Relaxed structures: F-43m ZnSe(110) on Pnma Sb2S3(100)

2 cells of ZnSe(110) on 1 of Sb2S3(100), with [1-10] along [010]; the film is strained by −0.6% and −3.8% in the plane and +1.4% along its normal. The learned potential PET-MAD placed the film on the substrate, for up to three pairs of terminations. DFT then relaxed up to 6 Å on each side of the interface, with the rest of the substrate held and the rest of the film rigid, and the same atoms of each slab alone.

The interface (24 S, 16 Sb, 20 Se and 20 Zn atoms), relaxed in r2SCAN+rVV10:
80
Lattice="3.8389 0 0 0 11.2201 0 0 0 56" pbc="T T F"
S 0.951 2.081 6.569
Sb 2.872 0.428 7.258
S 2.871 4.945 7.31
S 0.956 9.772 8.386
Sb 0.952 3.829 8.497
Sb 2.875 7.598 9.246
S 2.874 1.307 9.529
S 0.954 6.249 10.28
Sb 0.949 10.801 10.621
S 2.873 9.023 11.297
S 0.96 3.47 12.299
Sb 2.879 5.224 12.952
S 2.879 0.681 13.223
S 0.96 6.979 14.072
Sb 0.96 1.948 14.317
Sb 2.879 9.272 14.973
S 2.879 4.241 15.217
S 0.96 10.539 16.066
Sb 0.96 5.997 16.338
S 2.879 7.751 16.99
S 0.96 2.14 18.021
Sb 2.879 0.387 18.673
S 2.879 4.929 18.945
S 0.96 9.851 19.794
Sb 0.96 3.662 20.038
Sb 2.879 7.558 20.694
S 2.879 1.369 20.939
S 0.96 6.291 21.787
Sb 0.96 10.834 22.059
S 2.879 9.08 22.712
S 0.973 3.542 23.764
Sb 2.902 5.38 24.541
S 2.891 0.727 24.663
S 0.973 6.961 25.701
Sb 0.973 2.226 25.828
Sb 2.889 9.837 26.106
S 2.893 4.071 26.66
S 0.97 10.571 27.541
Sb 0.974 6.047 28.06
S 2.894 7.539 28.914
Se 0.981 4.828 30.923
Se 0.985 10.474 30.912
Zn 2.9 6.285 31.113
Zn 2.905 0.424 31.589
Zn 0.984 3.676 33.048
Se 2.904 7.76 33.04
Zn 0.985 9.232 32.995
Se 2.903 2.206 33.142
Zn 2.904 0.798 35.135
Se 0.985 4.986 35.099
Zn 2.905 6.45 35.085
Se 0.985 10.556 35.076
Se 2.905 2.175 37.122
Zn 0.985 3.628 37.122
Se 2.905 7.785 37.122
Zn 0.985 9.238 37.122
Zn 2.905 0.823 39.145
Se 0.985 4.98 39.145
Zn 2.905 6.433 39.145
Se 0.985 10.59 39.145
Se 2.905 2.175 41.168
Zn 0.985 3.628 41.168
Se 2.905 7.785 41.168
Zn 0.985 9.238 41.168
Zn 2.905 0.823 43.191
Se 0.985 4.98 43.191
Zn 2.905 6.433 43.191
Se 0.985 10.59 43.191
Se 2.905 2.152 45.236
Zn 0.987 3.615 45.181
Se 2.905 7.762 45.236
Zn 0.987 9.225 45.181
Se 0.985 4.987 47.196
Se 0.985 10.597 47.196
Zn 2.906 0.846 47.331
Zn 2.906 6.456 47.331
Zn 0.981 3.217 48.772
Zn 0.981 8.827 48.772
Se 2.902 2.04 49.439
Se 2.902 7.65 49.439

The strained slab of F-43m ZnSe(110) alone (20 Se and 20 Zn atoms), relaxed in r2SCAN+rVV10:
40
Lattice="3.8389 0 0 0 11.2201 0 0 0 32" pbc="T T F"
Se 0.986 4.826 6.716
Se 0.986 10.438 6.716
Zn 2.904 0.393 7.385
Zn 2.903 6.003 7.387
Zn 0.99 3.632 8.826
Zn 0.989 9.244 8.825
Se 2.908 2.164 8.96
Se 2.908 7.775 8.961
Se 0.989 4.942 10.92
Se 0.991 10.551 10.92
Zn 2.911 0.793 10.976
Zn 2.909 6.404 10.976
Se 2.908 2.163 12.967
Zn 0.989 3.616 12.967
Se 2.908 7.773 12.967
Zn 0.989 9.226 12.967
Zn 2.908 0.811 14.99
Se 0.989 4.968 14.99
Zn 2.908 6.421 14.99
Se 0.989 10.578 14.99
Se 2.908 2.163 17.013
Zn 0.989 3.616 17.013
Se 2.908 7.773 17.013
Zn 0.989 9.226 17.013
Zn 2.908 0.811 19.036
Se 0.989 4.968 19.036
Zn 2.908 6.421 19.036
Se 0.989 10.578 19.036
Zn 0.99 3.603 21.026
Zn 0.99 9.213 21.026
Se 2.909 2.14 21.081
Se 2.909 7.75 21.081
Se 0.989 4.975 23.041
Se 0.989 10.585 23.041
Zn 2.909 0.834 23.175
Zn 2.909 6.444 23.175
Zn 0.985 3.205 24.616
Zn 0.985 8.815 24.616
Se 2.906 2.028 25.284
Se 2.906 7.638 25.284
